Relaxed point defects in KTl3Cl4 (Im-3m)

Each is one defect in a periodic cell, named by the atoms that it adds and removes. Nearby atoms may have rearranged, and its site needn't be the most stable one. Unless it was free, the lattice is the bulk crystal's, which may come from another functional.

S in place of one Cl atom (Cl23K6STl18, charge +1), loosely relaxed in HSE06:
48
Lattice="-7.5638 0 7.5638 -7.5638 0 -7.5638 -3.7819 -11.3457 -3.7819" pbc="T T T"
Cl -9.49 -5.748 -9.45
Tl -11.409 -7.517 -7.582
Tl -7.565 -3.721 -7.554
K -7.565 -7.314 -7.308
Cl -13.255 -9.467 -5.655
Cl -9.497 -9.442 -5.729
Cl -5.698 -9.409 -5.677
Cl -9.508 -1.85 -5.685
Cl -5.743 -1.725 -5.706
Cl -9.53 -5.634 -5.629
Cl -5.606 -5.622 -5.595
Tl -11.344 -7.51 -3.881
Tl -15.158 -7.332 -3.915
Tl -3.884 -7.492 -3.815
K -11.388 -3.78 -3.801
Tl -7.592 -3.802 -3.812
K -3.807 -3.735 -3.77
Tl -7.631 -0.042 -3.754
Tl -7.63 -11.335 -3.715
Tl -7.637 -7.586 -3.693
Tl -3.79 -0.121 -3.497
Cl -13.336 -1.973 -1.975
Cl -9.401 -1.945 -2.029
S -15.4 -9.466 -1.892
Cl -13.362 -9.457 -1.897
Cl -9.612 -9.478 -1.9
Cl -5.678 -9.472 -1.895
Cl -13.238 -5.716 -1.858
Cl -9.482 -5.692 -1.885
Cl -5.718 -5.717 -1.896
Cl -5.76 -1.951 -1.868
Tl -11.39 -0.244 -0.196
K -7.584 -0.063 -0.057
K -7.612 -7.609 0.02
Tl -11.356 -3.797 -0.019
Tl -7.579 -3.807 -0.019
Tl -3.78 -3.757 -0.015
K -0.116 -0.009 -0.048
Tl -11.332 -7.517 0.053
Cl -5.608 -5.662 1.765
Cl -9.56 -5.639 1.838
Cl -5.7 -1.884 1.888
Cl -9.462 -1.849 1.902
Cl -9.499 -9.479 2.022
Tl -7.602 -3.796 3.749
Tl -7.539 -0.074 3.831
Tl -3.806 -0.009 3.783
Cl -9.383 -1.995 5.718

S in place of one Cl atom (Cl23K6STl18, atomic moments summing to 0.7 μB), relaxed in HSE06:
48
Lattice="-7.5638 0 7.5638 -7.5638 0 -7.5638 -3.7819 -11.3457 -3.7819" pbc="T T T"
Tl -11.212 -11.287 -7.686
Tl -7.51 -11.335 -7.476
Tl -11.312 -7.539 -7.533
Cl -9.454 -9.466 -5.664
Cl -13.18 -5.708 -5.733
Cl -9.459 -5.699 -5.705
Cl -5.674 -5.687 -5.672
Cl -9.457 -1.914 -5.683
Cl -13.27 -9.471 -5.648
Tl -7.505 -7.505 -3.778
K -11.351 -3.806 -3.804
Tl -7.585 -3.733 -3.755
Tl -7.635 -11.296 -3.711
Tl -11.313 -7.602 -3.734
Tl -15.107 -7.511 -3.745
Tl -11.24 -0.028 -3.694
Tl -15.341 -11.173 -3.58
S -16.963 -9.544 -1.987
Cl -13.188 -9.451 -1.886
Cl -9.446 -9.475 -1.915
Cl -5.666 -9.465 -1.9
Cl -17.005 -5.683 -1.892
Cl -13.237 -5.657 -1.914
Cl -9.44 -5.686 -1.898
Cl -5.646 -5.699 -1.87
Cl -9.483 -1.908 -1.89
Cl -5.672 -1.9 -1.91
Cl -13.199 -1.845 -1.85
Tl -11.274 -11.304 -0.068
K -0.109 -0.069 -0.079
K -7.646 -0.035 -0.077
K -15.096 -7.582 0.009
K -7.561 -7.599 0
Tl -11.331 -7.495 0.048
Tl -15.103 -3.822 0.022
Tl -7.557 -3.812 0
Tl -11.322 -3.71 -0.025
Tl -3.765 -3.737 -0.032
Cl -9.452 -9.469 1.846
Cl -13.229 -9.458 1.888
Cl -9.413 -5.671 1.906
Cl -13.243 -1.928 1.879
Cl -5.69 -1.903 1.875
Cl -9.507 -1.848 1.852
K -11.365 -3.83 3.748
Tl -11.249 -7.672 3.827
Tl -7.575 -3.74 3.779
Cl -9.446 -1.946 5.621

S in place of one Cl atom (Cl23K6STl18, charge -1), relaxed in HSE06:
48
Lattice="-7.5638 0 7.5638 -7.5638 0 -7.5638 -3.7819 -11.3457 -3.7819" pbc="T T T"
S -9.461 -9.448 -9.461
Tl -11.161 -11.189 -7.763
Tl -11.194 -7.637 -7.626
Tl -7.567 -3.801 -7.562
Cl -5.686 -9.459 -5.679
Cl -13.239 -9.443 -5.677
Cl -9.444 -5.682 -5.68
Cl -9.47 -1.911 -5.684
Cl -9.456 -9.457 -5.615
Tl -7.643 -11.322 -3.754
Tl -11.377 -7.577 -3.79
Tl -7.509 -7.475 -3.76
K -11.353 -3.813 -3.806
Tl -7.571 -3.681 -3.767
Tl -11.215 -0.034 -3.663
Tl -15.335 -11.179 -3.615
Tl -3.669 -7.737 -3.645
Tl -15.211 -7.632 -3.634
Cl -13.177 -9.451 -1.893
Cl -9.47 -9.459 -1.907
Cl -5.735 -9.474 -1.903
Cl -13.241 -5.671 -1.884
Cl -9.449 -5.701 -1.883
Cl -5.67 -5.678 -1.877
Cl -1.89 -5.636 -1.887
Cl -9.475 -1.977 -1.921
Cl -13.247 -1.907 -1.908
Cl -5.676 -1.906 -1.907
K -0.09 -0.05 -0.079
K -7.675 -0.046 -0.103
Tl -15.138 -11.248 -0.03
K -15.081 -7.562 0.036
Tl -7.556 -3.817 0.014
Tl -3.797 -3.789 -0.011
Tl -11.328 -3.684 -0.028
K -7.506 -7.574 0.052
Tl -11.317 -7.5 0.08
Cl -9.473 -9.469 1.826
Cl -13.246 -5.653 1.879
Cl -9.442 -5.679 1.891
Cl -5.668 -5.61 1.896
Cl -13.254 -1.935 1.869
Cl -9.469 -1.905 1.879
Cl -5.694 -1.869 1.872
Tl -7.523 0 3.712
K -11.35 -3.813 3.762
Tl -7.562 -3.804 3.778
Cl -9.464 -1.929 5.662

S in place of one Cl atom (Cl23K6STl18, charge +3), relaxed in HSE06:
48
Lattice="-7.5638 0 7.5638 -7.5638 0 -7.5638 -3.7819 -11.3457 -3.7819" pbc="T T T"
Tl -11.408 -11.343 -7.669
Tl -11.444 -7.521 -7.515
Tl -15.006 -11.341 -7.409
K -7.628 -7.263 -7.389
Cl -9.383 -9.556 -5.882
Cl -13.257 -9.458 -5.666
Cl -9.554 -1.867 -5.689
Cl -9.557 -5.623 -5.611
K -3.928 -11.337 -3.877
Tl -15.21 -7.443 -3.892
Tl -11.384 -7.443 -3.869
Tl -7.613 -3.771 -3.888
Tl -3.9 -7.457 -3.77
K -11.389 -3.751 -3.789
Tl -7.676 -7.487 -3.709
Tl -7.672 -11.249 -3.406
Tl -3.544 -0.139 -3.257
Cl -5.357 -1.637 -2.274
Cl -13.313 -1.991 -1.989
Cl -9.325 -1.907 -1.984
Cl -13.384 -9.503 -1.862
Cl -9.622 -9.401 -1.921
Cl -5.626 -9.411 -1.935
Cl -1.972 -5.788 -1.928
Cl -13.235 -5.706 -1.885
Cl -9.491 -5.696 -1.88
Cl -5.748 -5.632 -1.881
Cl -2.006 -1.765 -1.922
S -15.308 -9.935 -1.417
Tl -11.434 -0.324 -0.175
K -7.568 -0.026 -0.141
K -7.598 -7.646 -0.002
Tl -11.293 -7.483 0.049
Tl -7.624 -3.906 -0.047
Tl -11.397 -3.849 -0.033
Tl -3.793 -3.799 0.03
Tl -15.126 -3.715 -0.023
Cl -13.398 -9.637 1.691
Cl -13.413 -1.77 1.712
Cl -9.462 -5.669 1.848
Cl -5.775 -1.912 1.774
Cl -5.727 -5.687 1.868
Cl -13.224 -5.63 1.898
Cl -9.527 -9.467 2.077
Cl -9.72 -1.623 2.236
K -11.354 -3.875 3.736
Tl -7.585 -3.793 3.731
Tl -7.265 -0.045 3.742

S in place of one Cl atom (Cl23K6STl18, charge +2, atomic moments summing to 0.8 μB), loosely relaxed in HSE06:
48
Lattice="-7.5638 0 7.5638 -7.5638 0 -7.5638 -3.7819 -11.3457 -3.7819" pbc="T T T"
Cl -9.501 -5.8 -9.46
Tl -11.448 -7.492 -7.55
Tl -7.621 -3.699 -7.61
K -7.577 -7.266 -7.286
Cl -9.441 -9.501 -5.86
Cl -9.518 -1.849 -5.715
Cl -5.727 -1.642 -5.676
Cl -13.263 -9.467 -5.618
Cl -9.548 -5.607 -5.624
Cl -5.625 -5.584 -5.615
Tl -11.348 -7.482 -3.904
Tl -15.211 -7.394 -3.871
Tl -7.586 -3.772 -3.851
K -3.912 -11.343 -3.842
Tl -3.967 -7.498 -3.816
K -11.399 -3.789 -3.783
K -3.786 -3.784 -3.785
Tl -11.351 -0.013 -3.783
Tl -7.691 -0.022 -3.777
Tl -7.627 -11.28 -3.651
Tl -7.684 -7.554 -3.675
Tl -3.808 -0.12 -3.492
Cl -9.396 -1.954 -2.018
Cl -5.621 -1.829 -1.985
Cl -13.152 -9.486 -1.89
Cl -9.637 -9.458 -1.903
Cl -5.667 -9.442 -1.898
Cl -13.253 -5.754 -1.873
Cl -9.474 -5.698 -1.861
Cl -5.737 -5.691 -1.881
Cl -13.34 -1.998 -1.945
Cl -1.973 -1.86 -1.922
S -15.141 -9.589 -1.746
Tl -11.378 -0.313 -0.243
Tl -7.596 -3.835 -0.054
K -7.548 -0.093 -0.097
K -7.61 -7.641 0.035
Tl -11.384 -3.854 -0.012
Tl -3.82 -3.742 0.002
Tl -11.3 -7.508 0.098
Cl -13.334 -9.503 1.783
Cl -5.714 -5.701 1.849
Cl -9.478 -5.67 1.886
Cl -5.695 -1.904 1.867
Cl -9.517 -1.775 1.962
Cl -9.505 -9.471 2.094
Tl -7.606 -3.769 3.711
Tl -7.454 -0.087 3.835
